Relaxed structures from a DFT study of a vacancy of Al at the 180° domain wall on (21-30) in wurtzite AlN

They can include metastable forms and reference structures, such as a clean host or a free molecule. Learned potentials proposed many of the starting structures, and made any amorphous part.

The defect with the wall at one place (Al107N108, charge -3), relaxed in r2SCAN+rVV10:
215
Lattice="9.9454 0 0 0 8.2116 0 -0.0002 2.931 27.5021" pbc="T T T"
N 2.64 0.244 0.374
N 7.612 0.244 0.373
Al 4.554 0.258 0.384
Al 9.527 0.258 0.384
N 0.152 1.99 0.713
Al 2.067 1.975 0.722
N 5.125 1.99 0.714
Al 7.039 1.975 0.721
N 2.634 5.531 1.393
Al 4.553 5.534 1.41
N 7.606 5.531 1.391
Al 9.526 5.536 1.408
N 0.164 7.284 1.706
Al 2.051 7.277 1.708
N 5.136 7.284 1.708
Al 7.023 7.277 1.707
N 2.646 2.594 2.385
Al 4.537 2.592 2.392
N 7.619 2.594 2.383
Al 9.51 2.593 2.39
N 0.161 4.347 2.716
N 5.132 4.345 2.721
Al 2.052 4.351 2.73
Al 7.024 4.351 2.727
N 2.641 7.87 3.393
Al 4.537 7.872 3.417
N 7.613 7.87 3.391
Al 9.51 7.874 3.414
N 0.155 1.418 3.729
N 5.127 1.418 3.733
Al 2.051 1.416 3.756
Al 7.025 1.416 3.752
N 2.641 4.935 4.408
Al 4.536 4.934 4.433
N 7.612 4.935 4.404
Al 9.509 4.937 4.425
N 0.154 6.696 4.739
N 5.127 6.694 4.744
Al 2.052 6.695 4.769
Al 7.026 6.695 4.766
N 2.642 2.002 5.425
N 7.614 2.002 5.421
Al 9.513 2.003 5.448
Al 4.538 2.001 5.451
N 0.156 3.762 5.738
Al 2.051 3.762 5.789
N 5.127 3.759 5.755
Al 7.023 3.761 5.781
N 2.643 7.282 6.436
N 7.615 7.281 6.433
Al 4.538 7.28 6.468
Al 9.514 7.284 6.465
N 0.157 0.828 6.767
Al 2.051 0.829 6.814
N 5.13 0.826 6.775
Al 7.029 0.828 6.808
N 7.614 4.35 7.438
N 2.647 4.346 7.45
Al 4.539 4.343 7.483
Al 9.511 4.349 7.46
N 0.16 6.099 7.769
Al 2.054 6.103 7.824
N 5.131 6.102 7.786
Al 7.027 6.103 7.819
N 2.646 1.416 8.475
Al 4.543 1.414 8.508
N 7.624 1.412 8.465
Al 9.527 1.419 8.514
N 0.155 3.186 8.751
N 5.145 3.17 8.791
Al 7.042 3.173 8.836
Al 2.04 3.175 8.856
N 2.654 6.694 9.48
Al 4.546 6.688 9.519
N 7.62 6.684 9.475
Al 9.519 6.674 9.509
N 0.157 8.409 9.788
N 5.147 8.441 9.814
Al 7.045 8.446 9.854
Al 2.043 8.454 9.871
Al 9.534 3.741 10.547
N 2.682 3.776 10.489
Al 4.555 3.756 10.526
N 7.627 3.763 10.485
N 0.171 5.516 10.824
N 5.154 5.519 10.838
Al 2.062 5.509 10.87
Al 7.051 5.508 10.873
N 2.679 9.011 11.527
Al 4.555 9.034 11.543
N 7.625 9.025 11.512
Al 9.536 9.069 11.548
N 0.258 2.507 11.624
N 5.137 2.568 11.814
Al 2.034 2.583 11.886
Al 7.069 2.588 11.895
N 2.675 6.095 12.526
N 7.628 6.105 12.535
Al 4.553 6.107 12.557
Al 9.542 6.074 12.579
Al 2.045 7.841 12.883
N 0.159 7.869 12.858
N 5.152 7.865 12.886
Al 7.052 7.858 12.886
N 2.712 3.158 13.56
Al 4.646 3.16 13.57
N 7.372 3.166 13.553
Al 2.021 4.893 13.898
Al 7.065 4.891 13.894
N 5.137 4.965 13.907
N 0.237 5.09 13.928
N 2.656 8.428 14.575
N 7.627 8.42 14.584
Al 4.534 8.453 14.589
Al 9.526 8.452 14.584
Al 1.984 1.987 14.848
N 5.124 1.954 14.934
Al 7.114 1.994 14.866
N 0.169 1.853 15.043
Al 9.536 5.496 15.531
N 2.667 5.534 15.595
Al 4.561 5.55 15.56
N 7.601 5.514 15.598
Al 2.02 7.247 15.875
Al 7.059 7.249 15.897
N 5.14 7.274 15.934
N 0.118 7.232 15.969
Al 0.257 2.575 16.658
N 2.193 2.607 16.697
Al 5.23 2.585 16.654
N 7.136 2.575 16.704
Al 2.754 4.321 16.99
N 4.673 4.327 17.024
Al 7.724 4.301 16.991
N 9.621 4.31 17.044
Al 0.246 7.888 17.677
N 2.17 7.879 17.699
Al 5.232 7.877 17.68
N 7.147 7.871 17.713
Al 2.758 9.625 17.967
N 4.647 9.618 18.033
Al 7.741 9.616 17.989
N 9.614 9.622 18.073
Al 0.275 4.936 18.656
N 2.167 4.945 18.702
Al 5.252 4.935 18.659
N 7.139 4.936 18.705
Al 2.756 6.701 18.99
N 4.65 6.688 19.038
Al 7.74 6.689 19
N 9.626 6.688 19.049
Al 0.279 10.219 19.702
N 2.174 10.217 19.721
Al 5.246 10.216 19.687
N 7.139 10.215 19.725
Al 2.76 3.763 20.017
Al 7.737 3.759 20.022
N 4.657 3.763 20.052
N 9.633 3.766 20.064
Al 0.277 7.282 20.705
N 2.174 7.282 20.73
Al 5.249 7.279 20.7
N 7.144 7.279 20.732
Al 2.762 9.041 21.038
Al 7.735 9.039 21.04
N 4.659 9.037 21.07
N 9.632 9.038 21.083
Al 5.249 4.348 21.717
N 7.146 4.349 21.745
Al 0.277 4.351 21.722
N 2.175 4.351 21.744
Al 2.763 6.109 22.055
N 4.66 6.106 22.081
Al 7.736 6.107 22.058
N 9.633 6.108 22.086
Al 0.276 9.627 22.746
Al 5.248 9.626 22.739
N 2.175 9.628 22.762
N 7.146 9.627 22.762
Al 2.764 3.176 23.071
N 4.66 3.175 23.094
Al 7.737 3.175 23.072
N 9.633 3.177 23.099
Al 0.276 6.695 23.756
N 2.174 6.692 23.771
Al 5.249 6.694 23.753
N 7.146 6.691 23.772
Al 2.764 8.45 24.091
Al 7.737 8.449 24.091
N 4.66 8.451 24.111
N 9.633 8.452 24.116
Al 0.276 3.76 24.778
N 2.168 3.765 24.781
Al 5.249 3.76 24.776
N 7.14 3.765 24.781
Al 2.763 5.519 25.115
N 4.654 5.516 25.119
Al 7.736 5.518 25.115
N 9.627 5.517 25.121
Al 0.277 9.046 25.801
N 2.164 9.039 25.796
Al 5.249 9.046 25.799
N 7.136 9.039 25.796
Al 2.747 10.788 26.096
N 4.666 10.792 26.11
Al 7.719 10.788 26.095
N 9.639 10.792 26.111
Al 0.26 6.136 26.786
N 2.175 6.121 26.79
Al 5.232 6.136 26.785
N 7.147 6.121 26.79
Al 2.746 7.853 27.122
N 4.66 7.867 27.129
Al 7.718 7.853 27.121
N 9.632 7.866 27.129

The defect with the wall at one place (Al107N108, charge -3), relaxed in r2SCAN+rVV10:
215
Lattice="9.9454 0 0 0 8.2116 0 -0.0002 2.931 27.5021" pbc="T T T"
N 2.638 0.245 0.374
N 7.61 0.245 0.373
Al 4.552 0.257 0.383
Al 9.524 0.258 0.383
N 0.15 1.99 0.712
Al 2.065 1.975 0.721
N 5.122 1.99 0.713
Al 7.037 1.975 0.72
N 2.633 5.531 1.393
Al 4.552 5.534 1.409
N 7.604 5.531 1.391
Al 9.525 5.535 1.407
N 0.163 7.284 1.706
Al 2.05 7.277 1.708
N 5.135 7.284 1.708
Al 7.022 7.277 1.707
N 2.646 2.594 2.385
Al 4.536 2.592 2.392
N 7.618 2.594 2.383
Al 9.509 2.593 2.39
N 0.16 4.347 2.716
N 5.132 4.346 2.721
Al 2.051 4.351 2.73
Al 7.023 4.351 2.727
N 2.641 7.87 3.393
Al 4.537 7.872 3.417
N 7.613 7.87 3.392
Al 9.51 7.873 3.414
N 0.155 1.419 3.729
N 5.128 1.418 3.733
Al 2.052 1.416 3.755
Al 7.026 1.416 3.753
N 2.642 4.935 4.409
Al 4.537 4.934 4.433
N 7.614 4.936 4.405
Al 9.511 4.937 4.426
N 0.155 6.696 4.74
N 5.129 6.694 4.745
Al 2.054 6.696 4.769
Al 7.027 6.695 4.767
N 2.644 2.002 5.426
N 7.616 2.002 5.421
Al 9.515 2.003 5.448
Al 4.54 2.001 5.451
N 0.159 3.762 5.74
Al 2.054 3.762 5.79
N 5.13 3.76 5.756
Al 7.026 3.761 5.783
N 2.646 7.282 6.437
N 7.618 7.281 6.434
Al 4.542 7.28 6.469
Al 9.517 7.284 6.466
N 0.161 0.828 6.768
Al 2.055 0.829 6.814
N 5.134 0.827 6.775
Al 7.033 0.829 6.808
N 7.618 4.35 7.44
N 2.651 4.346 7.451
Al 4.543 4.344 7.484
Al 9.515 4.349 7.463
N 0.164 6.1 7.771
Al 2.059 6.103 7.825
N 5.136 6.102 7.786
Al 7.032 6.103 7.82
N 2.652 1.416 8.476
Al 4.548 1.414 8.508
N 7.629 1.413 8.466
Al 9.532 1.419 8.515
N 0.161 3.186 8.755
N 5.15 3.171 8.792
Al 7.047 3.173 8.839
Al 2.046 3.175 8.858
N 2.66 6.694 9.481
Al 4.552 6.688 9.52
N 7.627 6.684 9.477
Al 9.525 6.676 9.511
N 0.165 8.411 9.789
N 5.153 8.44 9.812
Al 7.051 8.446 9.854
Al 2.05 8.454 9.871
N 2.686 3.775 10.492
Al 4.559 3.757 10.526
N 7.635 3.763 10.489
Al 9.543 3.742 10.552
N 0.177 5.518 10.827
N 5.16 5.519 10.841
Al 2.068 5.509 10.871
Al 7.058 5.509 10.875
N 2.685 9.011 11.527
Al 4.56 9.034 11.54
N 7.635 9.026 11.51
Al 9.545 9.072 11.548
N 0.262 2.511 11.637
N 5.145 2.565 11.808
Al 2.042 2.581 11.898
Al 7.075 2.586 11.896
N 2.682 6.097 12.528
N 7.638 6.106 12.538
Al 4.561 6.108 12.562
Al 9.554 6.076 12.585
Al 2.055 7.845 12.885
N 0.169 7.874 12.86
N 5.167 7.868 12.881
Al 7.067 7.863 12.886
N 2.731 3.153 13.565
Al 4.677 3.163 13.563
N 7.337 3.159 13.565
Al 2.032 4.889 13.889
Al 7.07 4.897 13.891
N 5.137 4.973 13.917
N 0.244 5.093 13.937
N 2.676 8.418 14.574
Al 4.551 8.434 14.585
N 7.638 8.432 14.583
Al 9.546 8.455 14.587
Al 2.031 1.992 14.9
Al 7.063 1.995 14.896
N 5.14 1.948 14.963
N 0.256 1.827 15.106
N 2.674 5.512 15.626
Al 4.541 5.522 15.594
N 7.631 5.506 15.614
Al 9.53 5.479 15.554
Al 2.022 7.247 15.87
N 5.144 7.258 15.928
Al 7.07 7.253 15.89
N 0.116 7.228 15.962
N 2.675 2.615 16.613
Al 4.563 2.607 16.578
N 7.604 2.586 16.621
Al 9.534 2.588 16.55
Al 2.053 4.322 16.9
N 5.143 4.338 16.945
Al 7.054 4.319 16.902
N 0.145 4.322 16.964
Al 0.24 7.9 17.665
N 2.159 7.874 17.694
Al 5.23 7.878 17.668
N 7.137 7.866 17.708
Al 2.733 9.603 17.997
Al 7.715 9.599 18.022
N 4.652 9.599 18.052
N 9.601 9.606 18.093
Al 0.247 4.944 18.692
N 2.165 4.946 18.724
Al 5.228 4.942 18.69
N 7.144 4.942 18.726
Al 2.749 6.691 18.981
N 4.639 6.69 19.033
Al 7.736 6.686 18.994
N 9.615 6.694 19.044
Al 0.266 10.219 19.694
N 2.159 10.22 19.717
Al 5.237 10.214 19.682
N 7.122 10.22 19.729
Al 2.751 3.765 20.01
Al 7.728 3.761 20.017
N 4.643 3.759 20.051
N 9.617 3.762 20.064
Al 0.269 7.287 20.7
N 2.165 7.285 20.725
Al 5.239 7.284 20.696
N 7.135 7.284 20.728
Al 2.752 9.041 21.037
Al 7.728 9.04 21.042
N 4.649 9.04 21.071
N 9.624 9.041 21.084
N 2.166 4.349 21.743
Al 5.241 4.347 21.717
N 7.137 4.349 21.745
Al 0.27 4.35 21.723
Al 2.754 6.109 22.049
N 4.652 6.107 22.076
Al 7.727 6.108 22.052
N 9.625 6.109 22.082
Al 0.269 9.628 22.746
Al 5.241 9.626 22.738
N 2.168 9.629 22.76
N 7.139 9.628 22.762
Al 2.757 3.177 23.07
N 4.653 3.176 23.093
Al 7.729 3.177 23.072
N 9.626 3.178 23.098
Al 5.242 6.694 23.749
Al 0.27 6.696 23.752
N 2.168 6.692 23.768
N 7.14 6.692 23.769
Al 2.758 8.45 24.089
Al 7.731 8.45 24.09
N 4.654 8.451 24.111
N 9.627 8.452 24.116
Al 0.271 3.761 24.777
N 2.163 3.766 24.781
Al 5.243 3.76 24.775
N 7.135 3.765 24.781
Al 2.758 5.519 25.112
N 4.649 5.517 25.117
Al 7.731 5.519 25.113
N 9.622 5.518 25.12
Al 0.273 9.046 25.8
N 2.16 9.039 25.795
Al 5.245 9.045 25.797
N 7.132 9.039 25.796
Al 2.742 10.789 26.095
N 4.662 10.792 26.109
Al 7.715 10.788 26.095
N 9.635 10.792 26.111
Al 0.257 6.136 26.784
N 2.172 6.121 26.789
Al 5.229 6.136 26.783
N 7.144 6.121 26.789
Al 2.743 7.854 27.121
N 4.657 7.866 27.129
Al 7.715 7.853 27.121
N 9.629 7.866 27.128
